Relaxed surfaces of Ni4SbSn3 (Pmm2)

Miller indices refer to the conventional cell with roughly a = 4.0 Å, b = 5.0 Å, c = 6.8 Å. A slab's termination, or an adsorbate's site, needn't be the most stable one. Unless it was free, the lattice is the bulk crystal's, which may come from another functional.

A (001) slab (8 Ni, 2 Sb and 6 Sn atoms), relaxed in RPBE with the first 8 atoms held:
16
Lattice="4.0251 0 0 0 5.1407 0 0 0 27.0121" pbc="T T F"
Sn 2.013 0 10.605
Ni 0 1.273 11.797
Ni 0 3.867 11.797
Sn 2.013 2.57 12.911
Sb 0 0 14.101
Ni 2.013 1.282 15.229
Ni 2.013 3.858 15.229
Sn 0 2.57 16.434
Sb 0 0 7.263
Ni 2.013 1.267 8.314
Ni 2.013 3.873 8.314
Sn 0 2.57 9.392
Sn 2.013 0 17.607
Ni 0 1.277 18.719
Ni 0 3.863 18.719
Sn 2.013 2.57 19.726

A (001) slab with H added as an adsorbate (1 H, 16 Ni, 4 Sb and 12 Sn atoms), relaxed in RPBE with the first 24 atoms held:
33
Lattice="4.0251 5.1407 0 -4.0251 5.1407 0 0 0 27.0121" pbc="T T F"
Sb 0 0 6.013
Sb 0 5.141 6.013
Ni -2.013 3.873 7.064
Ni 2.013 3.873 7.064
Ni -2.013 6.408 7.064
Ni 2.013 6.408 7.064
Sn 0 2.57 8.142
Sn 0 7.711 8.142
Sn -2.013 5.141 9.355
Sn 2.013 5.141 9.355
Ni 0 1.273 10.547
Ni 0 3.867 10.547
Ni 0 6.414 10.547
Ni 0 9.008 10.547
Sn -2.013 2.57 11.661
Sn 2.013 2.57 11.661
Sb 0 0 12.851
Sb 0 5.141 12.851
Ni -2.013 3.858 13.979
Ni 2.013 3.858 13.979
Ni -2.013 6.423 13.979
Ni 2.013 6.423 13.979
Sn 0 2.57 15.184
Sn 0 7.711 15.184
Sn -1.994 5.142 16.332
Sn 1.994 5.142 16.332
Ni 0 3.849 17.464
Ni 0 6.434 17.465
Ni 0 1.261 17.559
Ni 0 9.023 17.557
Sn -2.013 2.572 18.479
Sn 2.013 2.572 18.479
H 0 0 18.58

A (001) slab with H added as an adsorbate (1 H, 16 Ni, 4 Sb and 12 Sn atoms), relaxed in RPBE with the first 24 atoms held:
33
Lattice="4.0251 5.1407 0 -4.0251 5.1407 0 0 0 27.0121" pbc="T T F"
Sn -2.013 2.57 6.036
Sn 2.013 2.57 6.036
Ni 0 1.277 7.044
Ni 0 3.863 7.044
Ni 0 6.418 7.044
Ni 0 9.004 7.044
Sn -2.013 5.141 8.155
Sn 2.013 5.141 8.155
Sn 0 2.57 9.329
Sn 0 7.711 9.329
Ni -2.013 3.858 10.533
Ni 2.013 3.858 10.533
Ni -2.013 6.423 10.533
Ni 2.013 6.423 10.533
Sb 0 0 11.661
Sb 0 5.141 11.661
Sn -2.013 2.57 12.851
Sn 2.013 2.57 12.851
Ni 0 1.273 13.965
Ni 0 3.867 13.965
Ni 0 6.414 13.965
Ni 0 9.008 13.965
Sn -2.013 5.141 15.157
Sn 2.013 5.141 15.157
Sn -0.034 2.57 16.342
Sn 0.034 7.711 16.342
Ni 2.013 3.845 17.513
Ni -2.013 3.899 17.455
Ni -2.013 6.436 17.514
Ni 2.013 6.382 17.454
Sb 0 0 18.524
H 2.013 2.57 18.51
Sb 0 5.14 18.524

A (101) slab (12 Ni, 3 Sb and 9 Sn atoms), relaxed in RPBE with the first 8 atoms held:
24
Lattice="5.1407 0 0 0 8.0412 0 0 0 23.5873" pbc="T T F"
Sn 2.57 2.02 10.646
Sn 2.57 6.004 10.625
Ni 1.273 4.033 11.809
Ni 3.867 4.033 11.809
Ni 1.282 8.012 11.785
Ni 3.858 8.012 11.785
Sn 0 1.993 12.955
Sb 0 6.028 12.963
Sn 2.57 8.039 7.237
Sn 2.57 4.016 7.292
Ni 1.286 1.987 8.374
Ni 3.855 1.987 8.374
Ni 1.282 6.048 8.365
Ni 3.858 6.048 8.365
Sn 0 4.015 9.447
Sb 0 8.038 9.424
Sn 2.57 3.987 14.13
Sn 2.57 0.006 14.182
Ni 1.279 5.974 15.204
Ni 3.861 5.974 15.204
Ni 1.274 2.043 15.25
Ni 3.866 2.043 15.25
Sn 0 8.015 16.289
Sb 0 4.019 16.36

A (101) slab with H added as an adsorbate (1 H, 12 Ni, 3 Sb and 9 Sn atoms), relaxed in RPBE with the first 16 atoms held:
25
Lattice="5.1407 0 0 0 8.0412 0 0 0 23.5873" pbc="T T F"
Sn 2.57 4.016 6.042
Sn 2.57 8.039 5.987
Ni 1.286 1.987 7.124
Ni 3.855 1.987 7.124
Ni 1.282 6.048 7.115
Ni 3.858 6.048 7.115
Sn 0 4.015 8.197
Sb 0 8.038 8.174
Sn 2.57 2.02 9.396
Sn 2.57 6.004 9.375
Ni 1.282 8.012 10.535
Ni 3.858 8.012 10.535
Ni 1.273 4.033 10.559
Ni 3.867 4.033 10.559
Sn 0 1.993 11.705
Sb 0 6.028 11.713
Sn 2.57 0.028 12.888
Sn 2.57 3.982 12.855
Ni 1.28 2.05 14.001
Ni 3.861 2.05 14.002
Ni 1.283 5.978 14.03
Ni 3.858 5.977 14.029
Sn 0 0.009 15.033
H 2.57 5.968 15.028
Sb 0 3.975 15.142

A (101) slab with H added as an adsorbate (1 H, 12 Ni, 3 Sb and 9 Sn atoms), relaxed in RPBE with the first 16 atoms held:
25
Lattice="5.1407 0 0 0 8.0412 0 0 0 23.5873" pbc="T T F"
Sb 0 4.019 5.977
Sn 0 8.015 6.048
Ni 1.274 2.043 7.087
Ni 3.866 2.043 7.087
Ni 1.279 5.974 7.134
Ni 3.861 5.974 7.134
Sn 2.57 0.006 8.155
Sn 2.57 3.987 8.208
Sn 0 1.993 9.383
Sb 0 6.028 9.375
Ni 1.273 4.033 10.528
Ni 3.867 4.033 10.528
Ni 1.282 8.012 10.552
Ni 3.858 8.012 10.552
Sn 2.57 2.02 11.692
Sn 2.57 6.004 11.713
Sn 0 4.031 12.861
Sb 0 8.027 12.869
Ni 1.273 6.05 13.97
Ni 3.867 6.05 13.97
Ni 1.275 1.991 14.056
Ni 3.865 1.991 14.056
Sn 2.57 4.05 15.036
H 0 2.079 15.072
Sn 2.57 8.012 15.082

A (101) slab with H added as an adsorbate (1 H, 12 Ni, 3 Sb and 9 Sn atoms), relaxed in RPBE with the first 16 atoms held:
25
Lattice="5.1407 0 0 0 8.0412 0 0 0 23.5873" pbc="T T F"
Sb 0 4.019 5.977
Sn 0 8.015 6.048
Ni 1.274 2.043 7.087
Ni 3.866 2.043 7.087
Ni 1.279 5.974 7.134
Ni 3.861 5.974 7.134
Sn 2.57 0.006 8.155
Sn 2.57 3.987 8.208
Sn 0 1.993 9.383
Sb 0 6.028 9.375
Ni 1.273 4.033 10.528
Ni 3.867 4.033 10.528
Ni 1.282 8.012 10.552
Ni 3.858 8.012 10.552
Sn 2.57 2.02 11.692
Sn 2.57 6.004 11.713
Sn 0 4.017 12.914
Sb 0 8.04 12.919
Ni 1.288 1.987 13.965
Ni 3.853 1.987 13.965
Ni 1.284 6.05 13.973
Ni 3.857 6.05 13.973
Sn 2.571 4.018 15.018
Sn 2.571 8.04 15.097
H 2.575 4.02 16.774
